Relaxed structures from a DFT study of W substituting for Si at the (110) twin boundary in MnP-type NiSi

They can include metastable forms and reference structures, such as a clean host or a free molecule. Learned potentials proposed many of the starting structures, and made any amorphous part.

A slab (Ni72Si71W), relaxed in r2SCAN with the first 24 atoms held:
144
Lattice="5.5689 6.1081 0 -5.5689 6.1081 0 0 0 37.12" pbc="T T F"
Si -1.821 2.359 17.306
Si -1.821 8.467 17.306
Ni 0.339 1.717 17.931
Ni -2.386 4.613 17.909
Ni 3.183 4.613 17.909
Ni 0.339 7.825 17.931
Si 1.032 3.9 18.268
Si 1.032 10.008 18.268
Si -3.737 6.305 18.835
Si 1.832 6.305 18.835
Ni -0.304 5.476 19.248
Ni -3.089 8.527 19.225
Ni 2.48 8.527 19.225
Ni -0.304 11.584 19.248
Si -0.96 3.261 19.644
Si -0.96 9.369 19.644
Si -1.754 6.962 20.218
Si 3.815 6.962 20.218
Ni -2.452 4.786 20.535
Ni 3.117 4.786 20.535
Ni 0.395 1.574 20.56
Ni 0.395 7.682 20.56
Si -4.607 5.432 21.175
Si 0.962 5.431 21.175
Si -1.658 5.737 6.574
Ni -0.054 0.292 6.661
Si 3.351 5.741 6.735
Si 0.533 2.373 6.876
Ni -2.543 3.583 6.94
Ni 0.765 6.201 6.893
Ni -1.084 7.951 7.04
Si 1.028 8.614 7.003
Si -4.006 5.095 7.485
W 2.057 3.985 7.805
Ni -0.419 4.298 7.983
Ni -3.286 7.267 7.968
Ni -0.543 10.433 7.992
Ni 2.478 7.343 8.223
Si -0.635 6.457 8.678
Si 4.664 6.675 8.666
Si -1.87 2.937 9.001
Si -1.814 8.844 8.995
Ni 0.367 2.293 9.431
Ni -2.507 5.224 9.376
Ni 0.361 8.362 9.483
Ni 3.172 5.303 9.653
Si 0.845 10.612 9.904
Si 0.906 4.565 9.958
Si -3.689 6.942 10.323
Si 1.879 6.988 10.43
Ni 2.446 3.1 10.851
Ni -0.334 6.248 10.917
Ni 5.261 6.253 10.881
Ni 2.428 9.257 10.896
Si -0.921 2.402 11.369
Si -0.933 8.506 11.384
Si -1.891 4.854 11.732
Si 3.724 4.822 11.806
Ni 0.344 4.107 12.221
Ni 0.35 10.214 12.245
Ni -2.437 7.09 12.319
Ni 3.149 7.1 12.342
Si -4.621 6.376 12.777
Si 0.948 6.368 12.811
Si 1.863 2.712 13.139
Si 1.857 8.81 13.169
Ni -0.324 1.984 13.666
Ni -3.114 4.957 13.695
Ni 2.458 4.959 13.726
Ni -0.33 8.086 13.679
Si -0.92 4.24 14.132
Si -0.917 10.345 14.151
Si -1.835 6.654 14.602
Si 3.747 6.662 14.611
Ni -5.208 5.936 15.039
Ni -2.427 2.813 15.067
Ni 0.353 5.938 15.054
Ni -2.433 8.917 15.064
Si 0.945 2.056 15.605
Si 0.949 8.165 15.613
Si -3.671 4.532 15.965
Si 1.893 4.528 15.973
Ni -0.318 3.788 16.369
Ni -0.316 9.896 16.376
Ni -3.123 6.76 16.514
Ni 2.449 6.76 16.52
Si -0.89 6.076 17.005
Si 4.688 6.074 17.002
Si 1.898 3.034 21.468
Si 1.897 9.143 21.467
Ni -0.342 3.723 21.956
Ni -0.342 9.832 21.956
Ni -3.105 6.86 22.112
Ni 2.463 6.86 22.112
Si -0.891 1.495 22.507
Si -0.891 7.603 22.507
Si -1.838 5.129 22.864
Si 3.731 5.129 22.864
Ni -2.435 2.901 23.431
Ni -5.216 5.883 23.408
Ni 0.353 5.883 23.407
Ni -2.435 9.009 23.431
Si 0.954 3.628 23.863
Si 0.954 9.736 23.863
Si -3.718 7.315 24.341
Si 1.851 7.315 24.341
Ni -0.333 1.936 24.758
Ni -3.113 5.062 24.791
Ni 2.456 5.062 24.792
Ni -0.332 8.044 24.758
Si -0.927 5.799 25.323
Si 4.642 5.8 25.323
Si -1.86 3.34 25.685
Si -1.859 9.448 25.685
Ni 0.35 4.077 26.116
Ni 0.35 10.185 26.116
Ni -2.436 7.2 26.231
Ni 3.133 7.2 26.232
Si 0.909 1.817 26.721
Si 0.909 7.926 26.722
Si -3.727 5.488 27.082
Si 1.841 5.488 27.081
Ni 2.44 3.239 27.598
Ni -0.317 6.192 27.611
Ni 5.253 6.192 27.611
Ni 2.44 9.347 27.6
Si -0.97 3.976 27.994
Si -0.97 10.084 27.993
Si -1.796 7.628 28.52
Si 3.775 7.629 28.521
Ni 0.312 2.35 28.91
Ni -2.43 5.445 28.912
Ni 3.139 5.447 28.91
Ni 0.31 8.458 28.911
Si -4.501 6.297 29.512
Si 1.068 6.297 29.511
Si 1.752 3.906 29.874
Si 1.748 10.014 29.875
Ni -0.296 4.686 30.007
Ni -0.298 10.796 30.008
Ni -3.199 7.906 30.161
Ni 2.37 7.907 30.16
Si -1.514 3.051 30.623
Si -1.509 9.153 30.623

A slab (Ni72Si71W), relaxed in r2SCAN with the first 24 atoms held:
144
Lattice="5.5689 6.1081 0 -5.5689 6.1081 0 0 0 37.12" pbc="T T F"
Si -1.821 2.359 17.306
Si -1.821 8.467 17.306
Ni 0.339 1.717 17.931
Ni -2.386 4.613 17.909
Ni 3.183 4.613 17.909
Ni 0.339 7.825 17.931
Si 1.032 3.9 18.268
Si 1.032 10.008 18.268
Si -3.737 6.305 18.835
Si 1.832 6.305 18.835
Ni -0.304 5.476 19.248
Ni -3.089 8.527 19.225
Ni 2.48 8.527 19.225
Ni -0.304 11.584 19.248
Si -0.96 3.261 19.644
Si -0.96 9.369 19.644
Si -1.754 6.962 20.218
Si 3.815 6.962 20.218
Ni -2.452 4.786 20.535
Ni 3.117 4.786 20.535
Ni 0.395 1.574 20.56
Ni 0.395 7.682 20.56
Si -4.607 5.432 21.175
Si 0.962 5.431 21.175
Si -1.676 5.707 6.487
Si 3.893 5.707 6.487
Ni 0.27 0.657 6.884
Ni -2.464 3.619 6.938
Ni 3.105 3.619 6.938
Ni 0.27 6.765 6.883
Si 0.974 2.775 7.085
Si 0.974 8.883 7.085
Si -3.852 5.21 7.539
Si 1.717 5.21 7.539
Ni -3.095 7.348 8.016
Ni 2.474 7.348 8.016
Ni -0.345 4.44 8.067
Ni -0.345 10.548 8.067
Si -0.964 6.732 8.687
Si 4.605 6.733 8.687
Si -1.858 2.961 8.975
Si -1.858 9.07 8.974
Ni 0.362 2.294 9.46
Ni -2.45 5.237 9.472
Ni 3.119 5.237 9.472
Ni 0.363 8.402 9.46
Si 0.936 4.529 9.97
Si 0.936 10.637 9.97
Si -3.678 6.987 10.332
Si 1.89 6.987 10.332
Ni 2.452 3.123 10.915
Ni -0.331 6.235 10.869
Ni 5.239 6.235 10.869
Ni 2.452 9.232 10.915
Si -0.924 2.388 11.376
Si -0.924 8.497 11.376
Si -1.856 4.839 11.761
Si 3.713 4.838 11.76
Ni 0.349 4.099 12.248
Ni 0.349 10.207 12.248
Ni -2.437 7.089 12.313
Ni 3.132 7.089 12.313
Si -4.626 6.365 12.768
Si 0.943 6.365 12.767
Si 1.859 2.693 13.174
Si 1.859 8.801 13.174
Ni -0.328 1.971 13.663
Ni -3.114 4.955 13.696
Ni 2.455 4.955 13.696
Ni -0.328 8.079 13.662
Si -0.922 4.229 14.149
Si -0.921 10.337 14.149
Si -1.834 6.655 14.594
Si 3.734 6.655 14.595
Ni -5.215 5.935 15.035
Ni 0.354 5.934 15.035
Ni -2.43 2.809 15.074
Ni -2.429 8.917 15.073
Si 0.942 2.054 15.607
Si 0.942 8.162 15.606
Si -3.677 4.531 15.965
Si 1.892 4.531 15.966
Ni -0.319 3.79 16.378
Ni -0.318 9.898 16.378
Ni -3.121 6.758 16.512
Ni 2.448 6.758 16.512
Si -0.886 6.076 16.998
Si 4.683 6.075 16.999
Si 1.893 3.04 21.457
Si 1.899 9.143 21.476
Ni -0.347 3.728 21.945
Ni -0.337 9.833 21.974
Ni -3.109 6.867 22.092
Ni 2.464 6.862 22.118
Si -0.897 1.498 22.516
Si -0.89 7.592 22.496
Si -1.848 5.13 22.858
Si 3.727 5.134 22.885
Ni -2.431 2.908 23.442
Ni -5.227 5.887 23.42
Ni 0.362 5.884 23.411
Ni -2.427 9.014 23.411
Si 0.954 3.622 23.842
Si 0.976 9.756 23.877
Si -3.73 7.322 24.303
Si 1.873 7.311 24.367
Ni -0.304 8.065 24.726
Ni -0.346 1.944 24.768
Ni 2.454 5.048 24.825
Ni -3.109 5.073 24.796
Si -0.961 5.816 25.278
Si 4.67 5.853 25.401
Si -1.751 9.501 25.62
Si -1.898 3.332 25.732
Ni 0.283 4.089 26.06
Ni -2.417 7.263 26.139
Ni 0.423 10.259 26.166
Ni 3.095 7.203 26.305
Si 0.977 1.79 26.671
Si 0.814 7.991 26.777
Si 1.652 5.591 27.003
Si -3.514 5.506 27.197
Ni 2.407 3.416 27.356
Ni -0.523 6.246 27.585
Ni 5.405 6.151 27.697
Ni 2.467 9.287 27.675
Si -1.022 10.059 28.003
Si -0.811 3.922 28.08
Si 3.957 7.665 28.586
Ni 3.093 5.602 28.671
Ni 0.575 2.253 28.83
W -2.373 7.6 28.752
Ni 0.071 8.332 28.992
Ni -2.349 5.138 29.137
Si 0.889 6.166 29.448
Si 2.078 3.915 29.7
Si -4.35 6.277 29.798
Si 1.525 9.869 29.916
Ni 2.289 7.78 30.009
Ni -0.439 10.872 30.01
Ni -0.041 4.322 30.2
Si -1.807 3.165 30.635
Si -1.442 8.97 30.725
Ni -3.533 8.133 30.865

A slab (Ni72Si71W), relaxed in r2SCAN with the first 24 atoms held:
144
Lattice="5.5689 6.1081 0 -5.5689 6.1081 0 0 0 37.12" pbc="T T F"
Si -1.821 2.359 17.306
Si -1.821 8.467 17.306
Ni 0.339 1.717 17.931
Ni -2.386 4.613 17.909
Ni 3.183 4.613 17.909
Ni 0.339 7.825 17.931
Si 1.032 3.9 18.268
Si 1.032 10.008 18.268
Si -3.737 6.305 18.835
Si 1.832 6.305 18.835
Ni -0.304 5.476 19.248
Ni -3.089 8.527 19.225
Ni 2.48 8.527 19.225
Ni -0.304 11.584 19.248
Si -0.96 3.261 19.644
Si -0.96 9.369 19.644
Si -1.754 6.962 20.218
Si 3.815 6.962 20.218
Ni -2.452 4.786 20.535
Ni 3.117 4.786 20.535
Ni 0.395 1.574 20.56
Ni 0.395 7.682 20.56
Si -4.607 5.432 21.175
Si 0.962 5.431 21.175
Si -1.678 5.713 6.491
Si 3.891 5.713 6.49
Ni 0.268 0.664 6.888
Ni -2.466 3.626 6.942
Ni 3.103 3.625 6.942
Ni 0.268 6.772 6.888
Si 0.973 2.781 7.088
Si 0.973 8.889 7.088
Si -3.854 5.216 7.542
Si 1.715 5.216 7.542
Ni -3.096 7.354 8.02
Ni 2.473 7.354 8.019
Ni -0.346 4.446 8.07
Ni -0.346 10.555 8.071
Si -0.966 6.738 8.691
Si 4.603 6.738 8.691
Si -1.859 2.967 8.977
Si -1.859 9.075 8.977
Ni 0.362 2.298 9.463
Ni -2.451 5.242 9.475
Ni 3.118 5.242 9.476
Ni 0.362 8.406 9.463
Si 0.935 4.534 9.973
Si 0.936 10.642 9.973
Si -3.68 6.991 10.336
Si 1.889 6.991 10.335
Ni 2.45 3.128 10.917
Ni -0.331 6.239 10.873
Ni 5.238 6.239 10.872
Ni 2.45 9.236 10.917
Si -0.925 2.393 11.378
Si -0.925 8.501 11.378
Si -1.857 4.842 11.763
Si 3.712 4.842 11.763
Ni 0.348 4.103 12.251
Ni -2.437 7.093 12.316
Ni 3.132 7.093 12.316
Ni 0.349 10.21 12.25
Si -4.626 6.368 12.77
Si 0.943 6.368 12.77
Si 1.857 2.696 13.175
Si 1.857 8.804 13.176
Ni -0.328 1.972 13.663
Ni -3.115 4.956 13.698
Ni 2.454 4.957 13.698
Ni -0.328 8.081 13.664
Si -0.922 4.231 14.151
Si -0.922 10.339 14.15
Si -1.835 6.656 14.597
Si 3.735 6.656 14.596
Ni -5.215 5.936 15.037
Ni 0.354 5.935 15.037
Ni -2.43 2.81 15.074
Ni -2.43 8.918 15.073
Si 0.942 2.055 15.607
Si 0.942 8.163 15.608
Si -3.677 4.531 15.966
Si 1.892 4.531 15.966
Ni -0.318 3.79 16.38
Ni -0.319 9.898 16.377
Ni -3.121 6.759 16.515
Ni 2.448 6.758 16.512
Si -0.886 6.076 17
Si 4.683 6.075 17
Si 1.897 9.144 21.449
Si 1.908 3.03 21.48
Ni -0.358 9.842 21.921
Ni -0.329 3.716 21.964
Ni -3.111 6.86 22.134
Ni 2.461 6.864 22.106
Si -0.881 1.484 22.513
Si -0.903 7.616 22.509
Si -1.822 5.133 22.847
Si 3.72 5.132 22.857
Ni -2.422 2.903 23.41
Ni -5.219 5.885 23.442
Ni 0.344 5.886 23.406
Ni -2.432 9.031 23.459
Si 0.98 9.72 23.767
Si 0.967 3.636 23.872
Si 1.813 7.339 24.328
Si -3.692 7.338 24.379
Ni -3.095 5.097 24.744
Ni -0.363 8.06 24.744
Ni -0.327 1.962 24.777
Ni 2.436 5.092 24.788
Si 4.557 5.843 25.291
Si -0.916 5.854 25.36
Si -1.864 3.394 25.639
Si -1.829 9.501 25.789
Ni 0.367 10.256 25.892
Ni 0.37 4.129 26.116
Ni 3.063 7.278 26.206
Ni -2.434 7.212 26.323
Si 0.963 1.929 26.727
Si 0.841 7.966 26.711
Si -3.888 5.57 27.027
Si 1.935 5.475 27.129
Ni 5.09 6.398 27.488
Ni 2.337 9.476 27.517
Ni 2.565 3.258 27.721
Ni -0.215 6.135 27.691
Si -1.042 3.981 27.942
W -0.415 10.119 28.236
Si 3.566 7.695 28.531
Si -1.576 7.689 28.591
Ni -2.498 5.583 28.776
Ni 0.189 2.288 28.891
Ni 3.126 5.393 29.048
Ni 0.723 8.153 29.026
Si -4.713 6.117 29.429
Si -3.066 3.666 29.928
Si 1.527 3.812 29.87
Si 0.915 6.1 29.941
Ni -3.283 7.802 29.996
Ni -0.623 4.465 30.065
Si -1.73 9.409 30.31
Ni 2.549 7.53 30.467
Ni 0.386 10.273 30.497
Si -1.073 2.401 30.878

A slab (Ni72Si71W), relaxed in r2SCAN with the first 24 atoms held:
144
Lattice="5.5689 6.1081 0 -5.5689 6.1081 0 0 0 37.12" pbc="T T F"
Si -1.821 2.359 17.306
Si -1.821 8.467 17.306
Ni 0.339 1.717 17.931
Ni -2.386 4.613 17.909
Ni 3.183 4.613 17.909
Ni 0.339 7.825 17.931
Si 1.032 3.9 18.268
Si 1.032 10.008 18.268
Si -3.737 6.305 18.835
Si 1.832 6.305 18.835
Ni -0.304 5.476 19.248
Ni -3.089 8.527 19.225
Ni 2.48 8.527 19.225
Ni -0.304 11.584 19.248
Si -0.96 3.261 19.644
Si -0.96 9.369 19.644
Si -1.754 6.962 20.218
Si 3.815 6.962 20.218
Ni -2.452 4.786 20.535
Ni 3.117 4.786 20.535
Ni 0.395 1.574 20.56
Ni 0.395 7.682 20.56
Si -4.607 5.432 21.175
Si 0.962 5.431 21.175
Si -1.703 5.747 6.587
Ni 0.295 6.774 6.893
Ni 0.351 0.821 6.95
Ni 3.199 3.627 6.983
Ni -2.519 3.662 6.981
Si 1.119 2.889 7.127
Si 0.867 8.952 7.132
Si -3.911 5.257 7.544
Si 1.864 5.3 7.502
Ni -0.292 4.471 8.043
Ni -3.037 7.364 8.06
Ni 2.375 7.48 8.157
Ni -0.363 10.648 8.192
Si 4.501 6.736 8.559
Si -0.905 6.774 8.72
Si -1.817 3.004 8.973
Si -1.852 9.124 9.036
Ni 0.36 2.301 9.416
Ni -2.43 5.261 9.464
Ni 3.094 5.284 9.527
Ni 0.347 8.469 9.551
Si 0.932 4.553 9.956
Si 0.983 10.675 9.995
Si -3.676 7.016 10.333
Si 1.852 7.004 10.383
Ni 5.237 6.249 10.814
Ni 2.434 3.153 10.943
Ni -0.336 6.256 10.895
Ni 2.474 9.245 10.916
Si -0.901 2.385 11.358
Si -0.956 8.513 11.418
Si -1.848 4.848 11.758
Si 3.724 4.86 11.775
Ni 0.346 4.105 12.245
Ni 0.355 10.211 12.248
Ni -2.45 7.096 12.328
Ni 3.143 7.101 12.307
Si -4.644 6.365 12.746
Si 0.944 6.373 12.786
Si 1.846 2.699 13.184
Si 1.863 8.802 13.177
Ni -0.33 1.973 13.66
Ni -3.118 4.956 13.684
Ni 2.454 4.959 13.703
Ni -0.329 8.084 13.683
Si -0.923 4.234 14.146
Si -0.925 10.34 14.149
Si -1.84 6.651 14.601
Si 3.733 6.661 14.591
Ni -5.217 5.935 15.029
Ni 0.351 5.936 15.044
Ni -2.428 2.814 15.078
Ni -2.433 8.916 15.076
Si 0.938 2.054 15.606
Si 0.947 8.164 15.616
Si -3.677 4.536 15.961
Si 1.89 4.53 15.967
Ni -0.319 3.791 16.38
Ni -0.318 9.899 16.377
Ni -3.126 6.76 16.517
Ni 2.45 6.757 16.515
Si -0.889 6.078 17.001
Si 4.686 6.075 16.997
Si 1.904 3.034 21.475
Si 1.892 9.144 21.472
Ni -0.34 3.717 21.948
Ni -0.337 9.83 21.972
Ni -3.107 6.863 22.106
Ni 2.465 6.861 22.109
Si -0.895 1.495 22.511
Si -0.895 7.61 22.517
Si -1.837 5.127 22.844
Si 3.735 5.129 22.868
Ni -2.439 2.908 23.429
Ni -5.223 5.882 23.413
Ni 0.36 5.89 23.384
Ni -2.431 9.01 23.453
Si 0.96 3.626 23.854
Si 0.939 9.745 23.901
Si -3.731 7.32 24.33
Si 1.857 7.318 24.331
Ni -0.339 1.936 24.761
Ni -3.12 5.066 24.779
Ni 2.468 5.06 24.786
Ni -0.337 8.063 24.786
Si -0.946 5.782 25.245
Si 4.672 5.79 25.369
Si -1.87 3.344 25.699
Si -1.862 9.472 25.751
Ni 0.341 4.071 26.076
Ni -2.435 7.196 26.192
Ni 3.145 7.198 26.23
Ni 0.344 10.174 26.236
Si 0.92 1.807 26.724
Si 0.974 7.938 26.678
Si 1.825 5.477 27.042
Si -3.66 5.465 27.095
Ni -0.307 6.203 27.434
Ni 2.413 3.229 27.64
Ni 5.31 6.153 27.648
Ni 2.507 9.334 27.661
Si -0.836 3.894 28.034
Si -0.845 10.13 28.335
Si -1.755 7.696 28.39
Si 3.747 7.575 28.506
Ni -2.215 5.504 28.848
Ni 0.346 8.251 28.825
Ni 0.348 2.121 29.001
Ni 2.914 5.336 28.991
Si -4.171 6.077 29.647
Si 0.707 6.122 29.609
Si 1.59 3.77 29.91
Si -2.798 3.789 30.207
Ni 2.313 7.672 30.16
Ni -2.942 7.957 30.209
Ni -0.515 4.319 30.261
Ni 0.583 10.032 30.324
W 4.725 6.046 30.393
Si -1.675 9.846 30.876
Si -1.113 2.259 31.032
